Relaxed structures: P42/mnm RuO2(110) on Cmcm CaTi2O4(001)

3 cells of RuO2(110) on 4 of CaTi2O4(001), with [001] along [100]; the film is strained by +2.3% and −1.3% in the plane and +0.5% along its normal. The learned potential PET-MAD placed the film on the substrate, for up to three pairs of terminations. DFT then relaxed up to 6 Å on each side of the interface, with the rest of the substrate held and the rest of the film rigid, and the same atoms of each slab alone.

The interface (12 Ca, 96 O, 24 Ru and 24 Ti atoms), relaxed in r2SCAN+rVV10:
156
Lattice="3.0701 0 0 0 19.3993 0 0 0 40.96" pbc="T T F"
O 3.068 2.514 6.768
O 1.533 7.363 6.768
O 3.068 12.213 6.768
O 1.533 17.063 6.768
Ti 1.534 1.379 7.347
Ti 3.069 6.229 7.347
Ti 1.534 11.078 7.347
Ti 3.069 15.928 7.347
O 3.069 0.096 7.846
O 1.534 4.946 7.846
O 3.069 9.796 7.846
O 1.534 14.645 7.846
Ti 0.002 3.697 8.388
Ti 1.537 8.547 8.388
Ti 0.002 13.396 8.388
Ti 1.537 18.246 8.388
O 1.535 2.293 8.954
O 0 7.143 8.954
O 1.535 11.993 8.954
O 0 16.843 8.954
Ca 0.001 1.144 10.334
O 3.069 4.255 10.297
Ca 1.536 5.994 10.334
O 1.534 9.105 10.297
Ca 0.001 10.843 10.334
O 3.069 13.955 10.297
Ca 1.536 15.693 10.334
O 1.534 18.805 10.297
O 1.535 2.261 11.724
O 0 7.111 11.724
O 1.535 11.961 11.724
O 0 16.811 11.724
Ti 0 3.65 12.153
Ti 1.535 8.499 12.153
Ti 0 13.349 12.153
Ti 1.535 18.199 12.153
O 0 0 12.795
O 1.535 4.85 12.795
O 0 9.7 12.795
O 1.535 14.55 12.795
Ti 1.535 1.2 13.438
Ti 0 6.05 13.438
Ti 1.535 10.9 13.438
Ti 0 15.75 13.438
O 0 2.589 13.867
O 1.535 7.438 13.867
O 0 12.288 13.867
O 1.535 17.138 13.867
O 1.535 0.594 15.302
Ca 1.535 3.679 15.302
O 0 5.444 15.302
Ca 0 8.528 15.302
O 1.535 10.293 15.302
Ca 1.535 13.378 15.302
O 0 15.143 15.302
Ca 0 18.228 15.302
O 0.021 12.215 16.644
O 1.572 7.353 16.653
O 1.476 17.07 16.719
O 3.061 2.549 16.759
Ti 1.567 10.914 17.128
Ti 1.501 1.281 17.22
Ti 0.036 6.051 17.174
Ti 3.032 15.75 17.163
O 0.038 9.6 17.541
O 1.531 14.427 17.631
O 1.568 4.789 17.714
O 2.988 19.332 17.703
Ti 1.574 8.485 18.347
Ti 0.019 13.188 18.49
Ti 1.409 18.148 18.554
Ti 0.037 3.75 18.72
O 0.067 7.135 18.796
O 1.56 11.902 18.788
O 1.538 2.329 18.947
O 2.963 16.731 18.86
O 1.74 9.104 19.97
O 0.15 13.982 19.996
O 0.093 4.712 20.169
O 1.075 18.734 20.163
Ca 1.751 15.529 20.645
Ca 2.217 1.088 20.843
Ca 1.783 6.599 20.827
Ca 0.233 10.017 21.248
O 0.303 7.955 22.042
O 0.548 1.968 22.198
O 0.305 15.286 22.269
O 1.813 10.44 22.968
O 1.902 6.297 23.322
O 1.969 19.385 23.271
Ru 1.852 8.278 23.42
Ru 2.029 1.946 23.529
O 1.834 13.058 23.517
Ru 1.862 15.029 23.544
O 1.934 3.849 23.593
Ru 0.38 5.053 23.6
Ru 0.289 11.844 23.579
O 1.926 16.947 23.605
Ru 0.413 18.155 23.594
O 0.467 1.904 24.743
O 0.326 8.417 24.652
O 0.335 14.94 24.757
O 0.364 11.624 25.434
O 0.383 5.24 25.457
O 0.385 18.223 25.451
O 1.943 3.259 26.645
O 1.898 7.183 26.632
Ru 0.359 8.446 26.613
O 1.896 9.705 26.625
O 1.943 0.727 26.684
Ru 0.414 1.987 26.666
Ru 1.915 5.228 26.678
Ru 1.907 11.668 26.664
O 1.897 13.646 26.652
Ru 0.36 14.921 26.67
O 1.898 16.194 26.661
Ru 1.916 18.168 26.68
O 0.378 5.216 27.904
O 0.378 11.682 27.904
O 0.378 18.148 27.904
O 0.378 1.981 28.601
O 0.378 8.447 28.601
O 0.378 14.914 28.601
O 1.914 0.007 29.842
Ru 1.912 1.982 29.826
O 1.915 3.957 29.842
O 1.914 6.473 29.842
Ru 1.912 8.448 29.826
O 1.915 10.423 29.842
O 1.914 12.94 29.842
Ru 1.912 14.914 29.826
O 1.915 16.89 29.842
Ru 0.379 5.216 29.858
Ru 0.379 11.683 29.858
Ru 0.379 18.149 29.858
O 0.376 1.982 31.054
O 0.376 8.449 31.054
O 0.376 14.915 31.054
O 0.379 5.215 31.801
O 0.379 11.682 31.801
O 0.379 18.148 31.801
Ru 0.378 1.984 32.917
Ru 0.378 8.45 32.917
Ru 0.378 14.917 32.917
O 1.912 0.747 33.072
O 1.913 3.221 33.074
Ru 1.91 5.216 33.099
O 1.912 7.213 33.072
O 1.913 9.687 33.074
Ru 1.91 11.682 33.099
O 1.912 13.679 33.072
O 1.913 16.154 33.074
Ru 1.91 18.149 33.099
O 0.372 5.218 34.197
O 0.372 11.684 34.197
O 0.372 18.151 34.197

The strained slab of P42/mnm RuO2(110) alone (48 O and 24 Ru atoms), relaxed in r2SCAN+rVV10:
72
Lattice="3.0701 0 0 0 19.3993 0 0 0 25.6" pbc="T T F"
O 0.372 1.957 6.867
O 0.372 8.423 6.867
O 0.372 14.889 6.868
Ru 1.907 1.955 7.954
O 1.907 3.95 8.005
O 1.907 6.427 8.005
Ru 1.907 8.421 7.954
O 1.907 10.416 8.005
O 1.907 12.894 8.005
Ru 1.907 14.888 7.954
O 1.907 16.883 8.005
O 1.907 19.36 8.005
Ru 0.372 5.188 8.155
Ru 0.372 11.655 8.155
Ru 0.372 18.121 8.155
O 0.372 1.956 9.281
O 0.372 8.422 9.281
O 0.372 14.888 9.281
O 0.372 5.188 10.005
O 0.372 11.655 10.005
O 0.372 18.121 10.005
O 1.907 0.689 11.21
Ru 0.372 1.955 11.194
O 1.907 3.22 11.21
Ru 1.907 5.188 11.233
O 1.907 7.156 11.21
Ru 0.372 8.421 11.194
O 1.907 9.687 11.21
Ru 1.907 11.655 11.233
O 1.907 13.622 11.21
Ru 0.372 14.888 11.194
O 1.907 16.153 11.21
Ru 1.907 18.121 11.233
O 0.373 5.189 12.453
O 0.373 11.655 12.453
O 0.373 18.121 12.453
O 0.373 1.954 13.149
O 0.373 8.42 13.149
O 0.373 14.887 13.149
Ru 1.907 1.954 14.375
O 1.91 3.929 14.39
Ru 0.374 5.189 14.406
O 1.909 6.446 14.39
Ru 1.907 8.421 14.375
O 1.91 10.396 14.39
Ru 0.374 11.656 14.406
O 1.909 12.912 14.39
Ru 1.907 14.887 14.375
O 1.91 16.862 14.39
Ru 0.374 18.122 14.406
O 1.909 19.379 14.39
O 0.371 1.955 15.602
O 0.371 8.422 15.602
O 0.371 14.888 15.602
O 0.374 5.188 16.35
O 0.374 11.655 16.35
O 0.374 18.121 16.35
Ru 0.373 1.957 17.466
Ru 0.373 8.423 17.466
Ru 0.373 14.89 17.466
O 1.907 0.719 17.62
O 1.908 3.194 17.622
Ru 1.905 5.189 17.647
O 1.907 7.186 17.62
O 1.908 9.66 17.622
Ru 1.905 11.655 17.647
O 1.907 13.652 17.62
O 1.908 16.127 17.622
Ru 1.905 18.122 17.647
O 0.367 5.191 18.745
O 0.367 11.657 18.745
O 0.367 18.124 18.745

The interface (12 Ca, 96 O, 24 Ru and 24 Ti atoms), relaxed in r2SCAN+rVV10:
156
Lattice="3.0701 0 0 0 19.3993 0 0 0 40.32" pbc="T T F"
Ca 0.004 1.045 6.887
O 0.003 4.346 6.86
Ca 1.539 5.895 6.887
O 1.538 9.196 6.86
Ca 0.004 10.745 6.887
O 0.003 14.046 6.86
Ca 1.539 15.595 6.887
O 1.538 18.895 6.86
O 1.537 2.244 8.124
O 0.002 7.094 8.124
O 1.537 11.944 8.124
O 0.002 16.794 8.124
Ti 0.005 3.653 8.569
Ti 1.54 8.502 8.569
Ti 0.005 13.352 8.569
Ti 1.54 18.202 8.569
O 0.003 -0.001 9.264
O 1.538 4.849 9.264
O 0.003 9.699 9.264
O 1.538 14.548 9.264
Ti 1.537 1.206 9.906
Ti 0.002 6.056 9.906
Ti 1.537 10.906 9.906
Ti 0.002 15.755 9.906
O 0.001 2.586 10.306
O 1.536 7.436 10.306
O 0.001 12.285 10.306
O 1.536 17.135 10.306
O 1.535 0.594 11.735
Ca 1.535 3.679 11.735
O 0 5.444 11.735
Ca 0 8.528 11.735
O 1.535 10.293 11.735
Ca 1.535 13.378 11.735
O 0 15.143 11.735
Ca 0 18.228 11.735
O 0 2.589 13.17
O 1.535 7.438 13.17
O 0 12.288 13.17
O 1.535 17.138 13.17
Ti 1.535 1.2 13.599
Ti 0 6.05 13.599
Ti 1.535 10.9 13.599
Ti 0 15.75 13.599
O 0 0 14.242
O 1.535 4.85 14.242
O 0 9.7 14.242
O 1.535 14.55 14.242
Ti 0 3.65 14.884
Ti 1.535 8.499 14.884
Ti 0 13.349 14.884
Ti 1.535 18.199 14.884
O 1.535 2.261 15.313
O 0 7.111 15.313
O 1.535 11.961 15.313
O 0 16.811 15.313
O 1.512 9.218 16.637
O 0.01 4.25 16.716
O 3.051 13.95 16.654
O 1.562 18.797 16.701
Ca 0.035 1.167 16.85
Ca 1.528 6.01 16.762
Ca 3.047 10.943 16.802
Ca 1.528 15.708 16.798
O 3.031 7.288 18.003
O 1.487 12.044 18.14
O 0.018 16.881 18.154
O 1.592 2.337 18.251
Ti 1.512 8.629 18.522
Ti 0.039 3.671 18.693
Ti 3.019 13.25 18.652
Ti 1.58 18.15 18.689
O 0.08 0.103 19.04
O 1.492 14.622 18.978
O 1.536 5.051 19.097
O 3.044 9.823 19.154
Ti 3.032 6.343 19.81
O 1.47 7.59 19.999
Ti 3.053 15.699 19.955
Ti 1.677 1.317 20.092
O 2.995 12.277 20.207
O 0.054 2.751 20.315
O 1.564 17.004 20.256
Ti 1.464 11.015 20.408
O 2.846 14.559 21.31
O 2.646 0.536 21.447
O 2.871 6.431 21.564
O 1.377 11.579 22.245
O 1.329 8.868 22.54
Ru 2.899 10.143 22.533
Ru 1.291 13.771 22.678
Ru 1.154 0.594 22.774
O 1.275 2.522 22.779
Ru 1.335 6.892 22.841
O 1.167 18.068 22.778
Ru 2.831 3.743 22.857
O 1.299 4.96 22.869
Ru 2.71 16.852 22.93
O 1.212 15.635 22.997
O 2.818 13.51 23.88
O 2.711 0.626 23.996
O 2.855 7.079 24.016
O 2.805 10.373 24.588
O 2.8 3.864 24.72
O 2.788 16.906 24.773
Ru 1.266 10.4 25.841
Ru 2.762 0.673 25.921
O 1.233 1.94 25.913
Ru 1.262 3.903 25.93
O 1.281 5.872 25.931
Ru 2.819 7.151 25.925
O 1.281 8.422 25.881
O 1.269 12.343 25.871
Ru 2.805 13.608 25.863
O 1.268 14.881 25.868
O 1.232 18.811 25.942
Ru 1.257 16.854 25.957
O 2.796 3.912 27.147
O 2.796 10.378 27.147
O 2.796 16.845 27.147
O 2.796 0.677 27.843
O 2.796 7.144 27.843
O 2.796 13.61 27.843
Ru 1.261 0.678 29.069
O 1.263 2.653 29.084
Ru 2.798 3.913 29.101
O 1.262 5.169 29.084
Ru 1.261 7.144 29.069
O 1.263 9.119 29.084
Ru 2.798 10.379 29.101
O 1.262 11.636 29.084
Ru 1.261 13.61 29.069
O 1.263 15.586 29.084
Ru 2.798 16.846 29.101
O 1.262 18.102 29.084
O 2.795 0.678 30.297
O 2.795 7.145 30.297
O 2.795 13.611 30.297
O 2.798 3.912 31.044
O 2.798 10.378 31.044
O 2.798 16.844 31.044
Ru 2.796 0.68 32.16
Ru 2.796 7.146 32.16
Ru 2.796 13.613 32.16
O 1.262 1.917 32.316
Ru 1.258 3.912 32.342
O 1.26 5.909 32.315
O 1.262 8.383 32.316
Ru 1.258 10.378 32.342
O 1.26 12.376 32.315
O 1.262 14.85 32.316
Ru 1.258 16.845 32.342
O 1.26 18.842 32.315
O 2.791 3.914 33.44
O 2.791 10.381 33.44
O 2.791 16.847 33.44
